Relaxed structures from a DFT study of CH2CHCHCH adsorbed on Si-terminated hexagonal MoSi2(10-11)

They can include metastable forms and reference structures, such as a clean host or a free molecule. Learned potentials proposed many of the starting structures, and made any amorphous part.

A slab (C4H5Mo18Si42), relaxed in rev-vdW-DF2 with the first 27 atoms held:
69
Lattice="10.3614 0 0 -1.1248 10.3002 0 0 0 22.5" pbc="T T F"
Si 4.466 0.665 6
Si 9.451 2.389 6.018
Si 7.545 4.098 6
Si 2.169 5.822 6.018
Si 0.262 7.532 6
Si 5.248 9.255 6.018
Si 1.502 1.751 6.596
Si 4.58 5.184 6.596
Si 7.659 8.617 6.596
Si 7.383 1.099 7.139
Mo 5.476 2.832 7.148
Si 0.1 4.532 7.139
Mo 8.555 6.265 7.148
Si 3.179 7.965 7.139
Mo 1.273 9.699 7.148
Mo 9.818 0.487 7.717
Mo 2.536 3.92 7.717
Mo 5.614 7.354 7.717
Si 3.408 1.566 8.296
Mo 8.417 3.292 8.287
Si 6.487 4.999 8.296
Mo 1.134 6.726 8.287
Si -0.796 8.433 8.296
Mo 4.213 10.159 8.287
Si 0.491 2.657 8.839
Si 3.57 6.09 8.839
Si 6.649 9.524 8.839
Si 1.399 0.374 9.372
Si 6.355 2.107 9.423
Si 4.467 3.807 9.374
Si 9.44 5.543 9.419
Si 7.542 7.238 9.369
Si 2.169 8.971 9.417
Si 8.753 1.466 10.044
Si 1.48 4.909 10.071
Si 4.566 8.348 10.083
Mo 5.424 5.992 10.473
Mo 8.496 9.415 10.474
Si 4.269 0.84 10.603
Mo 2.361 2.539 10.57
Si 7.34 4.272 10.581
Si 0.064 7.688 10.573
Mo 9.759 3.629 11.124
Mo 6.706 0.189 11.161
Mo 2.496 7.071 11.169
Mo 5.306 3.08 11.613
Mo 8.337 6.491 11.603
Mo 1.038 9.883 11.611
Si 0.236 1.234 11.759
Si 3.381 4.708 11.821
Si 6.472 8.146 11.835
Si 7.712 2.387 12.194
Si 3.457 9.259 12.212
Si 0.35 5.841 12.253
Si 8.768 0.006 12.842
Si 1.36 3.633 12.783
Si 6.319 5.22 12.816
Si 4.544 6.872 12.823
Si 9.371 8.595 12.82
Si 2.81 1.465 13.097
H 5.228 2.691 13.599
C 4.418 2.023 14.049
H 5.017 1.139 14.335
C 1.692 2.521 14.28
H 0.766 2.055 14.646
C 3.915 2.801 15.23
C 2.598 3.042 15.335
H 4.63 3.164 15.974
H 2.186 3.594 16.185

A slab (C4H5Mo18Si42), relaxed in rev-vdW-DF2 with the first 27 atoms held:
69
Lattice="10.3614 0 0 -1.1248 10.3002 0 0 0 22.5" pbc="T T F"
Si 4.466 0.665 6
Si 9.451 2.389 6.018
Si 7.545 4.098 6
Si 2.169 5.822 6.018
Si 0.262 7.532 6
Si 5.248 9.255 6.018
Si 1.502 1.751 6.596
Si 4.58 5.184 6.596
Si 7.659 8.617 6.596
Si 7.383 1.099 7.139
Mo 5.476 2.832 7.148
Si 0.1 4.532 7.139
Mo 8.555 6.265 7.148
Si 3.179 7.965 7.139
Mo 1.273 9.699 7.148
Mo 9.818 0.487 7.717
Mo 2.536 3.92 7.717
Mo 5.614 7.354 7.717
Si 3.408 1.566 8.296
Mo 8.417 3.292 8.287
Si 6.487 4.999 8.296
Mo 1.134 6.726 8.287
Si -0.796 8.433 8.296
Mo 4.213 10.159 8.287
Si 0.491 2.657 8.839
Si 3.57 6.09 8.839
Si 6.649 9.524 8.839
Si 4.47 3.809 9.326
Si 1.39 0.374 9.371
Si 6.36 2.109 9.431
Si 9.422 5.53 9.418
Si 7.543 7.234 9.374
Si 2.163 8.974 9.417
Si 8.759 1.484 10.07
Si 1.466 4.913 10.055
Si 4.567 8.336 10.07
Mo 2.352 2.563 10.498
Mo 5.422 5.966 10.525
Mo 8.494 9.429 10.48
Si 4.266 0.837 10.581
Si 0.068 7.708 10.573
Si 7.325 4.218 10.706
Mo 9.802 3.646 11.143
Mo 6.707 0.182 11.156
Mo 2.498 7.087 11.171
Mo 5.186 3.044 11.572
Mo 8.354 6.502 11.611
Mo 1.037 9.928 11.616
Si 3.331 4.744 11.748
Si 0.234 1.276 11.838
Si 6.463 8.152 11.827
Si 0.386 5.863 12.225
Si 3.462 9.276 12.213
Si 7.598 2.348 12.369
Si 1.441 3.52 12.826
Si 4.534 6.925 12.845
Si 9.38 8.611 12.828
Si 7.622 10.298 12.834
Si 2.905 1.618 12.939
Si 6.436 5.451 12.949
C 4.578 2.162 13.617
H 5.268 1.35 13.876
C 4.922 3.489 13.957
C 7.446 3.01 14.187
H 4.114 4.189 14.198
C 6.282 3.996 14.314
H 8.393 3.487 14.482
H 7.293 2.145 14.859
H 6.29 4.513 15.292

A slab (C4H5Mo18Si42), relaxed in rev-vdW-DF2 with the first 27 atoms held:
69
Lattice="10.3614 0 0 -1.1248 10.3002 0 0 0 22.5" pbc="T T F"
Si 4.466 0.665 6
Si 9.451 2.389 6.018
Si 7.545 4.098 6
Si 2.169 5.822 6.018
Si 0.262 7.532 6
Si 5.248 9.255 6.018
Si 1.502 1.751 6.596
Si 4.58 5.184 6.596
Si 7.659 8.617 6.596
Si 7.383 1.099 7.139
Mo 5.476 2.832 7.148
Si 0.1 4.532 7.139
Mo 8.555 6.265 7.148
Si 3.179 7.965 7.139
Mo 1.273 9.699 7.148
Mo 9.818 0.487 7.717
Mo 2.536 3.92 7.717
Mo 5.614 7.354 7.717
Si 3.408 1.566 8.296
Mo 8.417 3.292 8.287
Si 6.487 4.999 8.296
Mo 1.134 6.726 8.287
Si -0.796 8.433 8.296
Mo 4.213 10.159 8.287
Si 0.491 2.657 8.839
Si 3.57 6.09 8.839
Si 6.649 9.524 8.839
Si 1.392 0.374 9.381
Si 6.371 2.108 9.436
Si 4.466 3.804 9.386
Si 9.435 5.541 9.418
Si 7.542 7.238 9.371
Si 2.161 8.962 9.414
Si 8.767 1.468 10.06
Si 1.467 4.916 10.063
Si 4.564 8.344 10.078
Mo 5.424 5.992 10.472
Mo 8.495 9.417 10.477
Si 4.295 0.82 10.555
Mo 2.349 2.558 10.575
Si 7.343 4.269 10.588
Si 0.064 7.678 10.576
Mo 9.759 3.622 11.132
Mo 6.714 0.177 11.167
Mo 2.498 7.071 11.17
Mo 8.342 6.483 11.602
Mo 1.051 9.868 11.601
Mo 5.283 3.075 11.668
Si 0.246 1.226 11.822
Si 3.39 4.74 11.789
Si 6.478 8.135 11.821
Si 7.693 2.392 12.212
Si 0.365 5.821 12.249
Si 3.488 9.247 12.23
Si 3.179 1.473 12.748
Si 1.352 3.577 12.768
Si 6.337 5.213 12.826
Si 4.567 6.875 12.835
Si 9.374 8.588 12.823
Si 7.634 10.288 12.853
C 4.422 2.329 13.777
H 5.205 1.643 14.134
C 1.569 3.187 14.634
C 4.09 3.373 14.749
H 1.53 2.094 14.809
H 0.696 3.623 15.146
C 2.856 3.784 15.124
H 4.947 3.857 15.232
H 2.78 4.612 15.833

A slab (C4H5Mo18Si42), relaxed in rev-vdW-DF2 with the first 27 atoms held:
69
Lattice="10.3614 0 0 -1.1248 10.3002 0 0 0 22.5" pbc="T T F"
Si 4.466 0.665 6
Si 9.451 2.389 6.018
Si 7.545 4.098 6
Si 2.169 5.822 6.018
Si 0.262 7.532 6
Si 5.248 9.255 6.018
Si 1.502 1.751 6.596
Si 4.58 5.184 6.596
Si 7.659 8.617 6.596
Si 7.383 1.099 7.139
Mo 5.476 2.832 7.148
Si 0.1 4.532 7.139
Mo 8.555 6.265 7.148
Si 3.179 7.965 7.139
Mo 1.273 9.699 7.148
Mo 9.818 0.487 7.717
Mo 2.536 3.92 7.717
Mo 5.614 7.354 7.717
Si 3.408 1.566 8.296
Mo 8.417 3.292 8.287
Si 6.487 4.999 8.296
Mo 1.134 6.726 8.287
Si -0.796 8.433 8.296
Mo 4.213 10.159 8.287
Si 0.491 2.657 8.839
Si 3.57 6.09 8.839
Si 6.649 9.524 8.839
Si 1.391 0.369 9.362
Si 6.367 2.099 9.419
Si 4.465 3.786 9.377
Si 9.423 5.551 9.423
Si 7.544 7.248 9.377
Si 2.156 8.961 9.404
Si 4.541 8.34 10.047
Si 1.473 4.912 10.061
Si 8.767 1.489 10.158
Si 4.295 0.815 10.53
Mo 5.415 5.976 10.485
Si 0.08 7.685 10.549
Mo 8.513 9.438 10.494
Mo 2.305 2.518 10.586
Si 7.339 4.236 10.62
Mo 9.757 3.681 11.1
Mo 6.722 0.166 11.186
Mo 2.501 7.058 11.161
Mo 5.248 3.026 11.607
Mo 8.325 6.512 11.616
Mo 1.108 9.85 11.554
Si 3.423 4.709 11.848
Si 6.311 8.011 11.794
Si 0.38 1.194 11.865
Si 3.479 9.305 12.241
Si 7.593 2.328 12.343
Si 0.35 5.921 12.265
Si 1.377 3.759 12.692
Si 3.36 1.565 12.819
Si 6.258 5.138 12.832
Si -0.86 8.601 12.809
Si 4.468 6.841 12.884
Si 7.431 9.838 12.869
C 9.129 2.877 13.232
C -0.138 1.877 13.629
H 8.96 3.688 13.96
C 1.088 2.642 14.196
H 9.907 1.11 14.366
C 2.388 1.875 14.482
H 2.207 0.896 14.959
H 0.755 3.216 15.081
H 3.028 2.466 15.154

A slab (C4H5Mo18Si42), relaxed in rev-vdW-DF2 with the first 27 atoms held:
69
Lattice="10.3614 0 0 -1.1248 10.3002 0 0 0 22.5" pbc="T T F"
Si 4.466 0.665 6
Si 9.451 2.389 6.018
Si 7.545 4.098 6
Si 2.169 5.822 6.018
Si 0.262 7.532 6
Si 5.248 9.255 6.018
Si 1.502 1.751 6.596
Si 4.58 5.184 6.596
Si 7.659 8.617 6.596
Si 7.383 1.099 7.139
Mo 5.476 2.832 7.148
Si 0.1 4.532 7.139
Mo 8.555 6.265 7.148
Si 3.179 7.965 7.139
Mo 1.273 9.699 7.148
Mo 9.818 0.487 7.717
Mo 2.536 3.92 7.717
Mo 5.614 7.354 7.717
Si 3.408 1.566 8.296
Mo 8.417 3.292 8.287
Si 6.487 4.999 8.296
Mo 1.134 6.726 8.287
Si -0.796 8.433 8.296
Mo 4.213 10.159 8.287
Si 0.491 2.657 8.839
Si 3.57 6.09 8.839
Si 6.649 9.524 8.839
Si 7.547 7.246 9.34
Si 1.391 0.38 9.379
Si 6.366 2.077 9.408
Si 4.475 3.8 9.378
Si 9.444 5.534 9.409
Si 2.142 8.958 9.427
Si 8.782 1.469 10.067
Si 1.468 4.929 10.144
Si 4.544 8.334 10.067
Mo 2.366 2.596 10.523
Si 7.401 4.222 10.468
Mo 8.504 9.423 10.462
Si 4.27 0.82 10.588
Mo 5.401 5.955 10.554
Si 0.056 7.677 10.587
Mo 6.707 0.19 11.161
Mo 9.821 3.602 11.215
Mo 2.482 7.034 11.198
Mo 8.299 6.505 11.547
Mo 5.331 2.983 11.581
Mo 1.041 9.9 11.604
Si 3.537 4.73 11.843
Si 6.458 8.144 11.836
Si 0.295 1.233 11.856
Si 7.726 2.356 12.239
Si 0.135 5.818 12.301
Si 3.44 9.3 12.262
Si 6.686 4.91 12.668
Si 4.491 7.082 12.756
Si 9.344 8.589 12.8
Si 7.624 10.293 12.839
Si 3.126 1.661 12.852
Si 1.366 3.36 12.913
C 1.579 6.218 13.317
C 3.574 4.805 13.848
C 2.076 4.916 13.936
H 1.522 7.076 13.999
H 3.966 3.879 14.291
C 4.328 6.044 14.338
H 5.301 5.8 14.792
H 1.687 4.805 14.971
H 3.743 6.605 15.088
